Relaxed surfaces of PdRh3O8Cs (P63/mmc)

Miller indices refer to the conventional cell with roughly a = 6.1 Å, c = 14.1 Å. A slab's termination, or an adsorbate's site, needn't be the most stable one. Unless it was free, the lattice is the bulk crystal's, which may come from another functional.

A (0001) slab (4 Cs, 32 O, 4 Pd and 12 Rh atoms), relaxed in r2SCAN:
52
Lattice="6.1136 0 0 0 10.5891 0 0 0 30.5051" pbc="T T F"
Cs 0 7.057 8.5
O 0 8.823 10.748
O 1.53 0.885 10.752
O 4.584 0.885 10.752
O 0 3.54 10.794
O 3.057 3.538 10.754
O 1.534 6.173 10.754
O 4.579 6.173 10.754
O 3.057 8.812 10.764
Pd 0 0.007 11.717
Rh 3.057 0.003 11.696
Rh 1.534 2.647 11.702
Rh 4.579 2.647 11.702
Rh 0 5.282 11.741
Pd 3.057 5.288 11.736
Rh 1.541 7.947 11.737
Rh 4.572 7.947 11.737
O 3.057 1.759 12.626
O 0 7.065 12.617
O 0 1.77 12.678
O 1.534 4.403 12.706
O 4.58 4.403 12.706
O 3.057 7.058 12.717
O 1.537 9.714 12.69
O 4.576 9.714 12.69
Cs 0 3.527 15.251
Cs 3.057 8.821 15.254
O 0 1.763 17.788
O 1.52 4.42 17.815
O 4.594 4.42 17.815
O 3.057 7.064 17.827
O 1.523 9.697 17.799
O 4.591 9.697 17.799
O 3.057 1.77 17.888
O 0 7.053 17.879
Rh 1.515 2.652 18.768
Rh 4.598 2.652 18.768
Rh 0 5.297 18.809
Pd 3.057 5.302 18.788
Rh 1.523 7.942 18.803
Rh 4.591 7.942 18.803
Pd 0 10.582 18.769
Rh 3.057 10.577 18.764
O 0 3.518 19.741
O 3.057 8.834 19.711
O 1.523 0.878 19.751
O 4.591 0.878 19.751
O 3.057 3.528 19.757
O 1.527 6.18 19.753
O 4.587 6.18 19.753
O 0 8.832 19.751
Cs 3.057 1.762 22.006

A (0001) slab (2 Cs, 16 O, 2 Pd and 6 Rh atoms, net moment 1 μB), relaxed in r2SCAN with the first 9 atoms held:
26
Lattice="6.1136 0 0 -3.0568 5.2946 0 0 0 27.9467" pbc="T T F"
Cs 3.057 1.765 12.694
O 1.531 0.884 15.253
O 4.583 0.884 15.253
O 0 3.53 15.304
O 3.057 3.527 15.253
Pd 0 0 16.225
Rh 3.057 0 16.225
Rh -1.528 2.647 16.225
Rh 1.528 2.647 16.225
O 0 1.769 8.217
O -1.524 4.41 8.217
O 1.524 4.41 8.217
O 3.057 1.765 8.317
Pd 0 0 9.172
Rh -1.514 2.655 9.161
Rh 1.514 2.655 9.161
Rh 0 5.278 9.161
O 1.537 0.887 10.136
O 4.577 0.887 10.136
O 0 3.53 10.142
O 3.057 3.52 10.136
O 0 1.752 17.23
O 3.057 1.765 17.213
O -1.54 4.419 17.23
O 1.54 4.419 17.23
Cs 0 3.53 19.347
